Relaxed structures from a DFT study of interstitial O in amorphous In-Ga-Zn oxide (In:Ga:Zn = 1:2:1)

They can include metastable forms and reference structures, such as a clean host or a free molecule. Learned potentials proposed many of the starting structures, and made any amorphous part.

A periodic cell (Ga36In18O100Zn18), relaxed in r2SCAN:
172
Lattice="13.0268 0 0 0 13.0268 0 0 0 13.0268" pbc="T T T"
Ga 1.252 2.595 0.075
O 12.845 3.814 0.114
Ga 3.385 8.298 0.056
O 8.469 12.885 0.165
Ga 10.387 8.08 0.314
O 8.142 5.378 0.48
O 7.04 2.548 0.619
O 4.88 9.168 0.593
Ga 8.615 1.551 0.718
O 12.369 8.438 0.807
O 10.183 9.9 0.755
Ga 11.972 10.313 0.82
Ga 11.318 3.06 0.883
O 0.299 11.652 0.904
O 2.378 4.241 1.135
Ga 1.59 5.891 1.057
Zn 8.79 11.237 1.108
Ga 0.091 0.444 1.361
O 1.743 1.332 1.354
O 4.311 2.334 1.469
O 2.982 7.097 1.499
O 7.405 9.882 1.675
O 11.657 1.531 1.842
O 9.708 7.262 1.907
O 10.663 4.472 1.955
Ga 9.123 5.481 1.996
Ga 3.759 3.974 2.285
O 5.525 4.523 2.358
O 0.475 6.176 2.448
Zn 5.68 8.98 2.354
In 3.425 0.528 2.458
Ga 8.444 8.542 2.524
O 8.519 1.661 2.576
In 6.397 2.328 2.626
O 6.932 7.481 2.628
Zn 12.741 8.102 2.712
O 12.024 10.204 2.817
O 3.014 11.551 2.777
O 5.544 0.36 2.931
O 9.522 11.8 2.912
In 0.961 11.061 3.006
Ga 6.414 5.859 3.24
Ga 2.722 7.816 3.189
O 1.372 9.015 3.193
O 0.327 0.06 3.402
In 11.997 5.174 3.407
O 4.242 8.74 3.539
O 8.118 5.098 3.576
Ga 9.177 0.381 3.717
Zn 12.046 1.553 3.732
Ga 10.522 10.556 3.826
O 12.722 3.329 4.047
O 9.45 9.023 4.018
O 3.225 3.979 4.1
O 3.052 1.115 4.401
O 12.03 7.139 4.36
Ga 6.051 12.567 4.482
In 3.5 10.363 4.558
O 6.085 2.733 4.673
O 5.506 6.274 4.744
O 10.659 0.714 4.756
Zn 1.452 3.677 4.786
O 2.329 6.883 4.759
O 5.555 10.858 4.818
O 7.762 0.178 4.883
Zn 4.251 2.397 5.146
O 10.751 4.622 5.08
Zn 3.728 5.563 5.108
O 1.613 11.139 5.139
Zn 10.343 7.634 5.232
In 1.413 0.243 5.338
Ga 8.396 4.633 5.411
Ga 0.575 6.97 5.476
O 11.121 10.955 5.544
O 8.577 2.868 5.74
O 9.94 5.66 5.772
Ga 7.119 1.688 5.874
O 0.589 5.177 6.034
O 5.577 0.411 6.102
O 0.991 2.253 6.067
Zn 12.094 3.477 6.072
O 3.716 9.233 6.417
Ga 11.192 13.003 6.38
Ga 5.997 6.488 6.501
O 0.274 8.429 6.502
In 6.02 9.944 6.647
In 0.211 10.482 6.636
O 7.351 5.311 6.812
O 12.956 12.604 6.796
O 9.598 8.27 6.886
O 4.308 5.8 7.014
O 11.242 1.79 7.122
O 4 2.417 7.111
O 7.834 10.903 7.051
Zn 3.174 7.435 7.175
In 9.908 10.274 7.166
O 2.629 0.217 7.343
Zn 9.398 2.364 7.419
O 6.281 8.043 7.398
Ga 4.437 0.565 7.491
Ga 2.122 2.176 7.519
O 7.681 1.238 7.695
O 10.02 12.353 7.689
Ga 8.179 12.497 7.944
O 12.287 3.969 8.041
Ga 0.8 5.084 8.03
O 1.588 6.76 8.091
O 2.214 3.877 8.214
Ga 3.368 9.923 8.155
O 11.839 9.964 8.231
O 4.932 10.92 8.193
Zn 4.265 4.225 8.264
O 1.703 10.61 8.265
Zn 12.962 8.082 8.474
Ga 12.292 2.184 8.621
O 11.509 6.762 8.571
Ga 9.938 7.678 8.592
O 9.262 3.714 8.741
Zn 10.781 5.006 8.876
O 0.977 1.615 8.961
O 5.959 3.506 8.964
In 7.474 4.945 8.999
O 3.684 8.304 9.036
In 1.462 12.546 9.021
O 4.924 0.431 9.238
Zn 5.623 7.963 9.333
O 8.859 6.505 9.481
O 9.715 9.312 9.622
Zn 6.079 11.053 9.737
O 7.697 12.107 9.662
In 6.477 1.726 9.821
O 3.559 5.11 10.005
O 11.344 1.806 10.124
O 0.762 5.099 10.073
O 6.165 6.275 10.075
In 2.269 6.913 10.163
In 11.453 10.635 10.166
Zn 2.147 3.744 10.253
O 0.577 8.131 10.35
O 12.921 12.178 10.292
O 6.583 9.226 10.476
In 9.604 2.86 10.757
O 10.743 4.609 10.843
O 8.192 1.346 10.876
Ga 8.402 9.19 10.904
O 2.519 12.35 10.894
Ga 4.231 12.947 10.984
O 7.929 4.257 11.129
Ga 11.928 0.429 11.198
Ga 4.833 5.699 11.16
O 10.456 12.278 11.155
Ga 8.598 12.524 11.319
O 5.308 11.574 11.472
O 5.07 1.453 11.606
In 9.177 6.017 11.557
In 12.486 5.384 11.653
O 3.79 7.14 11.713
O 2.572 2.76 11.838
O 12.458 10.102 11.929
O 8.187 10.725 11.949
Zn 1.285 11.205 11.98
O 8.746 7.978 12.229
Ga 0.399 8.413 12.186
O 11.047 6.763 12.257
O 5.228 4.354 12.395
O 1.028 6.562 12.479
O 12.953 1.114 12.55
Ga 4.281 2.728 12.621
O 1.973 9.38 12.617
In 6.289 10.138 12.584
Ga 7.051 4.125 12.755
O 9.904 2.547 12.876

A periodic cell (Ga36In18O100Zn18), relaxed in HSE06:
172
Lattice="13.0268 0 0 0 13.0268 0 0 0 13.0268" pbc="T T T"
O 12.842 3.758 0.075
Ga 3.403 8.288 0.052
O 8.477 12.884 0.154
Ga 10.385 8.08 0.309
O 8.146 5.371 0.491
O 7.042 2.548 0.627
O 4.894 9.166 0.575
Ga 8.608 1.545 0.716
O 10.208 9.913 0.697
O 12.373 8.448 0.775
Ga 11.989 10.313 0.803
Ga 11.31 3.065 0.885
O 0.316 11.638 0.928
O 2.458 4.291 1.131
Ga 1.618 5.894 1.058
Zn 8.797 11.224 1.1
O 1.742 1.301 1.306
Ga 0.095 0.418 1.388
O 4.304 2.331 1.487
O 2.978 7.131 1.503
O 7.415 9.874 1.679
O 11.683 1.538 1.829
O 9.699 7.273 1.901
O 10.673 4.475 1.964
Ga 9.134 5.487 1.996
Ga 3.779 3.982 2.308
Zn 5.678 8.974 2.342
O 5.547 4.511 2.37
O 0.453 6.165 2.413
In 3.408 0.529 2.462
Ga 8.432 8.534 2.534
O 8.506 1.63 2.57
In 6.389 2.297 2.619
O 6.923 7.477 2.631
Zn 12.746 8.089 2.688
O 12.02 10.201 2.8
O 2.997 11.563 2.798
O 5.522 0.347 2.933
O 9.522 11.785 2.912
In 0.953 11.054 3.026
Ga 6.425 5.851 3.243
Ga 2.72 7.844 3.188
O 1.357 9.019 3.189
O 0.33 0.059 3.402
In 12.01 5.169 3.411
O 4.232 8.773 3.532
O 8.134 5.121 3.585
Ga 9.168 0.359 3.715
Zn 12.039 1.558 3.726
Ga 10.525 10.541 3.817
O 9.454 9.01 4.014
O 12.722 3.334 4.059
O 3.239 3.979 4.119
O 3.038 1.117 4.396
O 12.044 7.131 4.36
Ga 6.031 12.578 4.492
In 3.501 10.375 4.573
O 10.651 0.707 4.746
O 6.089 2.702 4.654
O 5.523 6.272 4.746
O 2.323 6.88 4.73
Zn 1.458 3.672 4.792
O 7.748 0.171 4.873
O 5.538 10.877 4.853
Zn 4.255 2.387 5.149
O 10.764 4.646 5.085
Zn 3.734 5.585 5.102
O 1.617 11.139 5.146
Zn 10.347 7.629 5.24
In 1.419 0.239 5.34
Ga 8.391 4.647 5.419
Ga 0.583 6.975 5.473
O 11.12 10.935 5.53
O 8.567 2.887 5.749
O 9.952 5.646 5.752
Ga 7.131 1.683 5.867
O 0.603 5.185 6.043
O 5.565 0.427 6.107
O 1 2.245 6.066
Zn 12.102 3.493 6.078
O 3.708 9.24 6.423
Ga 11.191 13.012 6.371
Ga 6.001 6.498 6.5
O 0.303 8.434 6.504
In 0.218 10.482 6.65
In 6.027 9.96 6.66
O 7.356 5.33 6.82
O 12.952 12.598 6.753
O 9.608 8.278 6.901
O 4.315 5.812 7.01
O 11.235 1.793 7.124
O 3.993 2.428 7.115
In 9.917 10.276 7.144
O 7.842 10.9 7.058
Zn 3.184 7.44 7.203
O 2.636 0.231 7.364
Zn 9.384 2.369 7.429
O 6.268 8.058 7.386
Ga 4.441 0.593 7.506
Ga 2.113 2.176 7.522
O 7.692 1.224 7.674
O 10.022 12.344 7.664
Ga 8.189 12.495 7.946
O 12.29 3.969 8.046
Ga 0.805 5.081 8.034
O 1.591 6.753 8.105
O 2.21 3.872 8.224
Ga 3.372 9.928 8.154
O 11.834 9.956 8.223
O 4.94 10.909 8.205
Zn 4.266 4.235 8.261
O 1.717 10.635 8.262
Zn 12.96 8.068 8.472
Ga 12.28 2.183 8.62
O 11.497 6.769 8.577
Ga 9.934 7.689 8.607
O 9.257 3.718 8.758
Zn 10.788 5.008 8.897
O 0.963 1.614 8.952
O 5.968 3.512 8.975
In 7.481 4.949 9.008
O 3.68 8.314 9.043
In 1.47 12.554 9.03
O 4.929 0.446 9.253
Zn 5.627 7.969 9.334
O 8.865 6.501 9.493
O 9.73 9.306 9.653
Zn 6.085 11.065 9.748
O 7.712 12.099 9.662
In 6.446 1.755 9.87
O 3.556 5.116 10.006
O 11.327 1.823 10.125
O 0.75 5.108 10.084
O 6.153 6.268 10.06
In 2.267 6.911 10.165
In 11.466 10.626 10.156
O 12.855 12.213 10.174
Zn 2.14 3.764 10.256
O 0.589 8.126 10.354
O 6.587 9.231 10.485
In 9.593 2.87 10.768
O 8.18 1.353 10.864
O 10.745 4.606 10.856
Ga 8.404 9.196 10.918
O 2.5 12.365 10.912
Ga 4.218 12.96 10.994
O 7.927 4.266 11.147
O 10.443 12.258 11.141
Ga 11.897 0.411 11.153
Ga 4.833 5.695 11.156
Ga 8.596 12.524 11.314
O 5.287 11.585 11.475
O 5.026 1.476 11.62
In 9.183 6.011 11.564
In 12.488 5.377 11.673
O 3.788 7.13 11.71
O 2.546 2.757 11.831
O 12.517 10.142 11.908
O 8.161 10.728 11.956
Zn 1.337 11.189 12.03
O 8.762 7.97 12.217
Ga 0.423 8.417 12.181
O 11.037 6.721 12.302
O 5.226 4.349 12.389
O 12.939 1.035 12.525
O 1.024 6.558 12.488
O 1.998 9.369 12.617
In 6.274 10.151 12.569
Ga 4.237 2.751 12.651
Ga 7.045 4.127 12.771
O 9.898 2.543 12.885
Ga 1.172 2.465 12.992

A periodic cell (Ga36In18O100Zn18, charge -1, net moment 1 μB), relaxed in r2SCAN:
172
Lattice="13.0268 0 0 0 13.0268 0 0 0 13.0268" pbc="T T T"
O 12.866 3.758 0.046
Ga 3.402 8.247 0.072
O 8.453 12.889 0.194
Ga 10.379 8.122 0.274
O 8.162 5.39 0.474
O 7.065 2.548 0.626
O 4.9 9.117 0.605
Ga 8.642 1.555 0.742
O 10.206 9.96 0.659
O 12.372 8.467 0.778
Ga 11.994 10.335 0.811
Ga 11.35 3.061 0.896
O 0.343 11.638 0.938
O 2.491 4.28 1.089
Ga 1.592 5.862 1.071
Zn 8.789 11.239 1.133
O 1.755 1.288 1.302
Ga 0.088 0.426 1.417
O 4.326 2.335 1.486
O 2.98 7.089 1.523
O 7.414 9.869 1.685
O 11.618 1.49 1.825
O 10.727 4.528 1.882
O 9.728 7.304 1.866
Ga 9.177 5.503 1.973
Ga 3.817 4.01 2.285
O 5.606 4.507 2.376
O 0.447 6.164 2.431
Zn 5.687 8.919 2.37
In 3.418 0.541 2.468
Ga 8.449 8.531 2.536
O 8.524 1.662 2.599
In 6.402 2.311 2.626
O 6.958 7.452 2.651
Zn 12.716 8.052 2.684
O 12.002 10.208 2.805
O 3.007 11.561 2.801
O 9.506 11.81 2.941
O 5.534 0.343 2.953
In 0.952 11.039 3.03
Ga 2.7 7.812 3.206
O 1.335 8.994 3.203
Ga 6.515 5.809 3.307
O 0.303 0.049 3.399
In 12.009 5.099 3.471
O 4.221 8.746 3.537
O 13.02 3.29 3.588
O 8.249 5.123 3.59
Zn 12.046 1.662 3.73
Ga 9.19 0.4 3.753
Ga 10.52 10.563 3.837
O 9.452 9.028 4.024
O 3.276 4.008 4.099
O 12.009 7.118 4.346
O 2.996 1.165 4.394
Ga 6.06 12.567 4.509
In 3.509 10.373 4.568
O 6.066 2.706 4.662
Zn 1.471 3.648 4.702
O 5.543 6.292 4.747
O 10.702 0.746 4.751
O 2.318 6.874 4.78
O 5.564 10.855 4.838
O 7.765 0.187 4.916
O 10.747 4.197 4.913
Zn 4.238 2.417 5.13
Zn 3.764 5.59 5.107
O 1.613 11.143 5.149
In 1.372 0.256 5.318
Zn 10.302 7.63 5.251
Ga 8.803 4.599 5.394
Ga 0.54 6.966 5.463
O 11.118 10.985 5.548
O 8.574 2.831 5.782
Ga 7.098 1.717 5.891
O 0.892 2.295 6.035
O 0.512 5.158 6.003
O 5.552 0.413 6.117
Zn 12.046 3.493 6.13
O 9.907 5.911 6.064
Ga 11.189 0.006 6.392
O 3.716 9.225 6.418
Ga 6.089 6.407 6.5
O 0.255 8.431 6.494
In 0.203 10.485 6.64
In 6.017 9.908 6.658
O 7.409 5.209 6.797
O 12.951 12.613 6.789
O 9.575 8.356 6.92
O 4.35 5.785 7.012
O 3.96 2.435 7.091
O 7.803 10.91 7.078
O 11.226 1.775 7.193
Zn 3.207 7.408 7.165
In 9.906 10.326 7.182
O 2.583 0.253 7.32
O 6.287 8.001 7.386
Ga 4.396 0.595 7.489
Ga 2.066 2.212 7.477
Zn 9.37 2.335 7.462
O 7.622 1.244 7.732
O 9.975 12.391 7.68
Ga 0.769 5.103 8.014
Ga 8.129 12.506 7.955
O 12.264 3.984 8.08
O 1.587 6.762 8.066
O 2.191 3.908 8.172
Ga 3.36 9.907 8.156
O 11.84 9.971 8.232
O 4.923 10.9 8.196
Zn 4.262 4.216 8.252
O 1.708 10.625 8.263
Zn 12.965 8.094 8.475
O 11.511 6.797 8.633
Ga 9.932 7.701 8.587
Ga 12.273 2.2 8.675
O 9.263 3.699 8.771
Zn 10.742 5.042 8.87
O 0.981 1.663 8.968
O 5.934 3.488 8.999
In 7.472 4.926 8.958
O 3.687 8.286 9.03
In 1.438 12.566 9.007
O 4.847 0.445 9.248
Zn 5.635 7.939 9.313
O 8.854 6.509 9.463
O 9.721 9.335 9.655
Zn 6.046 11.046 9.75
O 7.634 12.15 9.684
In 6.452 1.699 9.836
O 3.553 5.087 9.998
O 0.762 5.116 10.071
O 6.163 6.254 10.062
O 12.778 12.274 10.094
O 11.334 1.86 10.187
Zn 2.124 3.733 10.221
In 2.274 6.894 10.152
In 11.458 10.637 10.173
O 0.614 8.151 10.347
O 6.57 9.223 10.465
In 9.582 2.89 10.792
O 8.175 1.359 10.902
O 10.726 4.641 10.86
Ga 8.386 9.211 10.908
O 2.451 12.36 10.92
Ga 4.18 12.946 10.999
O 7.915 4.278 11.133
Ga 4.837 5.668 11.147
Ga 11.878 0.42 11.188
O 10.42 12.264 11.185
Ga 8.57 12.541 11.343
In 9.164 6.046 11.541
O 5.221 11.535 11.474
O 5.042 1.427 11.643
In 12.477 5.402 11.654
O 3.795 7.109 11.712
O 2.56 2.728 11.799
O 12.555 10.177 11.909
O 8.136 10.745 11.95
Zn 1.367 11.181 12.076
O 11.055 6.858 12.164
O 8.709 7.998 12.233
Ga 0.42 8.417 12.181
O 5.231 4.336 12.397
O 12.953 1.022 12.541
O 1.023 6.56 12.493
Ga 4.248 2.732 12.638
O 2.007 9.353 12.649
In 6.263 10.131 12.59
Ga 7.059 4.13 12.771
O 9.921 2.547 12.893
Ga 1.198 2.467 12.994

A periodic cell (Ga36In18O100Zn18, charge -1, net moment 1 μB), relaxed in HSE06:
172
Lattice="13.0268 0 0 0 13.0268 0 0 0 13.0268" pbc="T T T"
O 12.864 3.719 0.032
Ga 3.409 8.264 0.082
O 8.473 12.881 0.175
Ga 10.373 8.119 0.283
O 8.191 5.371 0.488
O 7.081 2.531 0.616
O 4.902 9.146 0.602
O 10.222 9.959 0.636
Ga 8.653 1.54 0.735
O 12.377 8.474 0.779
Ga 12.003 10.334 0.819
Ga 11.349 3.061 0.908
O 0.345 11.638 0.971
O 2.585 4.343 1.066
Ga 1.629 5.879 1.077
Zn 8.786 11.217 1.119
O 1.728 1.306 1.306
Ga 0.077 0.415 1.439
O 4.334 2.334 1.457
O 2.983 7.131 1.539
O 7.421 9.855 1.699
O 11.603 1.468 1.806
O 10.756 4.526 1.908
O 9.717 7.313 1.872
Ga 9.21 5.505 1.979
Ga 3.916 4.052 2.232
O 5.702 4.5 2.316
In 3.404 0.562 2.442
O 0.458 6.155 2.417
Zn 5.685 8.914 2.368
O 8.51 1.61 2.59
In 6.415 2.285 2.598
Ga 8.441 8.524 2.559
O 6.951 7.456 2.698
Zn 12.736 8.046 2.682
O 12 10.218 2.808
O 2.987 11.621 2.87
O 9.489 11.772 2.947
O 5.483 0.359 2.967
In 0.94 11.05 3.05
Ga 2.694 7.828 3.228
O 1.339 9.019 3.2
Ga 6.541 5.794 3.319
O 0.297 0.059 3.428
In 12.065 5.091 3.486
O 4.21 8.775 3.541
O 12.989 3.244 3.557
O 8.286 5.147 3.601
Zn 11.963 1.637 3.727
Ga 9.16 0.35 3.752
Ga 10.519 10.543 3.846
O 3.349 3.991 4.019
O 9.455 9.011 4.037
Zn 1.668 3.029 4.24
O 2.856 1.334 4.312
O 12.024 7.124 4.34
Ga 6.023 12.576 4.514
O 6.11 2.703 4.618
In 3.493 10.368 4.596
O 5.508 6.217 4.73
O 10.656 0.705 4.76
O 2.287 6.879 4.78
O 7.728 0.171 4.908
O 10.797 4.219 4.924
O 5.527 10.88 4.879
Zn 4.3 2.415 5.129
Zn 3.686 5.557 5.106
O 1.605 11.14 5.168
Zn 10.32 7.627 5.267
In 1.354 0.22 5.356
Ga 8.848 4.594 5.38
Ga 0.521 6.989 5.498
O 11.113 10.954 5.554
O 8.586 2.842 5.779
Ga 7.121 1.723 5.866
O 0.888 2.297 5.985
O 5.468 0.499 6.055
Zn 12.213 3.62 6.109
O 9.93 5.898 6.085
O 0.403 5.284 6.169
Ga 11.172 0.01 6.411
O 3.701 9.234 6.433
Ga 6.064 6.382 6.472
O 0.268 8.456 6.524
In 6.016 9.904 6.665
In 0.192 10.485 6.672
O 7.413 5.228 6.798
O 12.931 12.593 6.789
O 4.325 5.784 6.997
O 9.599 8.347 6.951
O 3.919 2.477 7.068
O 7.799 10.899 7.074
O 11.207 1.748 7.209
Zn 3.215 7.416 7.206
In 9.905 10.313 7.177
O 2.577 0.279 7.29
O 6.255 7.989 7.346
Ga 2.023 2.264 7.445
Ga 4.375 0.657 7.486
Zn 9.377 2.35 7.46
O 7.61 1.221 7.692
O 9.964 12.36 7.674
Ga 8.128 12.496 7.951
O 12.261 3.966 8.122
Ga 0.746 5.15 8.068
O 1.612 6.798 8.139
O 2.16 3.922 8.208
Ga 3.366 9.921 8.166
O 4.939 10.89 8.199
Zn 4.24 4.242 8.262
O 11.829 9.972 8.253
O 1.726 10.663 8.261
Zn 12.972 8.091 8.502
Ga 9.944 7.704 8.623
Ga 12.244 2.191 8.669
O 11.516 6.801 8.684
O 9.247 3.694 8.79
O 0.956 1.648 8.919
In 7.477 4.936 8.95
Zn 10.751 5.03 8.891
O 5.936 3.5 8.982
In 1.431 12.588 8.996
O 3.702 8.316 9.055
O 4.864 0.467 9.224
Zn 5.65 7.941 9.299
O 8.863 6.5 9.48
O 9.731 9.323 9.694
Zn 6.06 11.043 9.749
O 7.655 12.128 9.678
In 6.444 1.735 9.842
O 3.551 5.106 10.018
O 6.157 6.251 10.047
O 0.752 5.15 10.107
O 12.781 12.265 10.085
O 11.325 1.856 10.199
Zn 2.114 3.771 10.234
In 2.283 6.924 10.183
In 11.465 10.627 10.184
O 0.63 8.176 10.379
O 6.576 9.22 10.475
In 9.575 2.893 10.801
O 8.17 1.356 10.871
O 10.729 4.632 10.881
Ga 8.387 9.207 10.93
O 2.457 12.382 10.898
Ga 4.184 12.962 10.969
O 7.913 4.28 11.15
Ga 11.863 0.401 11.166
Ga 4.846 5.68 11.152
O 10.415 12.248 11.163
Ga 8.57 12.536 11.329
O 5.218 11.556 11.461
O 5.018 1.456 11.61
In 9.172 6.032 11.55
In 12.474 5.401 11.685
O 3.803 7.116 11.731
O 2.536 2.724 11.792
O 12.568 10.196 11.92
O 8.112 10.741 11.961
Zn 1.371 11.183 12.052
O 11.045 6.819 12.219
O 8.721 7.981 12.232
Ga 0.435 8.427 12.204
O 5.24 4.337 12.389
O 12.947 0.965 12.53
O 1.02 6.567 12.514
Ga 4.226 2.751 12.621
In 6.241 10.143 12.564
O 2.02 9.368 12.653
Ga 7.064 4.13 12.792
Ga 1.149 2.392 12.925
O 9.921 2.548 12.901

A periodic cell (Ga36In18O100Zn18, charge -1, net moment 1 μB), relaxed in r2SCAN:
172
Lattice="13.0268 0 0 0 13.0268 0 0 0 13.0268" pbc="T T T"
Ga 1.292 2.61 0.123
O 12.863 3.822 0.124
Ga 3.4 8.192 0.089
Ga 10.391 8.119 0.237
O 8.373 12.898 0.254
O 8.17 5.465 0.386
O 4.915 9.054 0.58
O 7.086 2.647 0.688
O 10.2 9.943 0.674
Ga 8.596 1.559 0.788
O 12.369 8.476 0.803
Ga 11.987 10.356 0.841
Ga 11.344 3.095 0.926
O 0.333 11.681 0.985
Ga 1.555 5.852 1.128
Zn 8.785 11.242 1.128
O 2.304 4.187 1.184
O 1.794 1.34 1.412
Ga 0.131 0.488 1.482
O 4.317 2.33 1.479
O 2.988 7.024 1.56
O 7.384 9.86 1.605
O 9.696 7.275 1.816
O 10.639 4.522 1.925
O 11.786 1.675 1.99
Ga 9.051 5.477 1.971
Zn 5.693 8.943 2.349
Ga 3.656 3.893 2.355
O 5.376 4.526 2.406
Ga 8.434 8.54 2.428
In 3.499 0.503 2.462
O 0.381 6.108 2.465
O 8.541 1.696 2.641
In 6.44 2.458 2.701
O 6.957 7.444 2.65
Zn 12.807 8.098 2.673
O 12.02 10.235 2.842
O 3.03 11.529 2.762
O 5.611 0.419 2.941
O 9.537 11.831 2.907
In 0.969 11.065 3.052
Ga 6.368 5.821 3.232
Ga 2.764 7.8 3.232
O 1.417 9.008 3.176
O 7.941 4.824 3.387
O 0.319 0.089 3.475
In 11.803 5.301 3.481
O 4.274 8.744 3.555
Ga 9.165 0.385 3.755
Zn 12.016 1.615 3.903
O 9.396 9.12 3.894
Ga 10.528 10.62 3.879
O 3.071 3.916 4.164
O 12.319 3.498 4.405
O 12.136 7.262 4.368
O 3.177 0.945 4.451
O 9.927 5.791 4.529
Ga 6.03 12.619 4.513
In 3.531 10.376 4.565
O 5.468 6.28 4.726
O 10.654 0.614 4.808
O 6.043 2.736 4.753
O 2.344 6.83 4.768
O 5.574 10.888 4.826
O 7.76 0.174 4.922
Zn 1.25 3.798 4.946
Zn 10.288 7.72 4.884
Zn 3.736 5.484 5.131
Zn 4.196 2.373 5.182
O 1.636 11.107 5.155
In 1.452 0.216 5.376
Ga 8.633 4.66 5.362
Ga 0.61 7.026 5.509
O 11.063 10.868 5.644
O 8.646 2.86 5.699
Ga 7.144 1.708 5.899
O 1.06 2.209 6.021
O 0.468 5.258 6.116
O 5.608 0.404 6.172
Zn 11.805 3.793 6.277
O 3.759 9.211 6.419
Ga 11.166 12.869 6.432
Ga 6.058 6.446 6.454
O 10.233 5.05 6.601
O 0.42 8.444 6.585
In 6.046 9.935 6.638
O 7.496 5.354 6.709
O 9.802 8.102 6.699
In 0.24 10.47 6.696
O 12.963 12.562 6.804
O 4.384 5.75 7.016
O 11.235 1.669 7.175
O 3.98 2.402 7.153
Zn 3.248 7.398 7.203
O 7.881 10.787 7.151
O 6.329 8.014 7.345
O 2.616 0.18 7.355
Zn 9.429 2.308 7.41
In 9.949 10.05 7.43
Ga 4.409 0.531 7.51
Ga 2.101 2.208 7.531
O 7.742 1.185 7.68
Ga 10.159 6.68 7.724
O 10.057 12.228 7.799
Ga 8.228 12.422 7.965
Ga 0.7 5.173 8.131
O 1.683 6.757 8.142
O 12.376 3.801 8.152
O 2.169 3.926 8.197
Ga 3.411 9.902 8.157
O 4.949 10.944 8.16
Zn 4.286 4.171 8.261
O 11.956 9.889 8.32
O 1.76 10.6 8.324
O 11.858 6.429 8.426
Ga 12.316 1.999 8.637
Zn 12.961 8.103 8.553
O 9.313 3.546 8.836
O 6.034 3.42 8.914
In 7.553 4.846 8.938
O 1.046 1.592 8.997
O 3.776 8.297 9.048
Zn 10.939 4.726 9.102
In 1.5 12.524 9.082
O 9.098 6.319 9.207
O 4.83 0.442 9.282
Zn 5.721 7.939 9.282
O 9.682 9.749 9.6
Zn 6.053 11.082 9.734
O 7.571 12.304 9.693
In 6.53 1.596 9.774
O 3.634 5.064 9.981
O 6.28 6.251 10.04
O 12.786 12.333 10.136
O 11.398 1.863 10.211
Zn 2.171 3.722 10.233
O 0.803 5.109 10.153
In 2.336 6.897 10.17
In 11.45 10.73 10.212
O 0.634 8.1 10.398
O 6.612 9.257 10.417
Ga 8.441 9.323 10.816
In 9.617 2.815 10.862
O 8.15 1.385 11.027
O 10.765 4.582 11.02
O 2.465 12.365 11.01
Ga 4.201 12.944 11.043
O 7.992 4.295 11.094
Ga 4.916 5.671 11.11
Ga 11.933 0.474 11.292
O 10.445 12.356 11.323
In 9.22 6.096 11.406
Ga 8.577 12.571 11.402
O 5.205 11.493 11.464
O 5.101 1.402 11.665
In 12.532 5.427 11.728
O 3.835 7.072 11.72
O 2.603 2.778 11.861
O 12.577 10.203 11.947
O 8.127 10.784 11.95
O 11.111 6.922 12.082
O 8.773 8.034 12.081
Ga 0.423 8.434 12.206
Zn 1.397 11.18 12.16
O 5.284 4.338 12.362
Ga 4.325 2.721 12.634
O 1.058 6.587 12.563
In 6.266 10.09 12.55
O 12.973 1.114 12.651
Ga 7.111 4.159 12.714
O 2.024 9.334 12.693
O 9.954 2.466 12.953
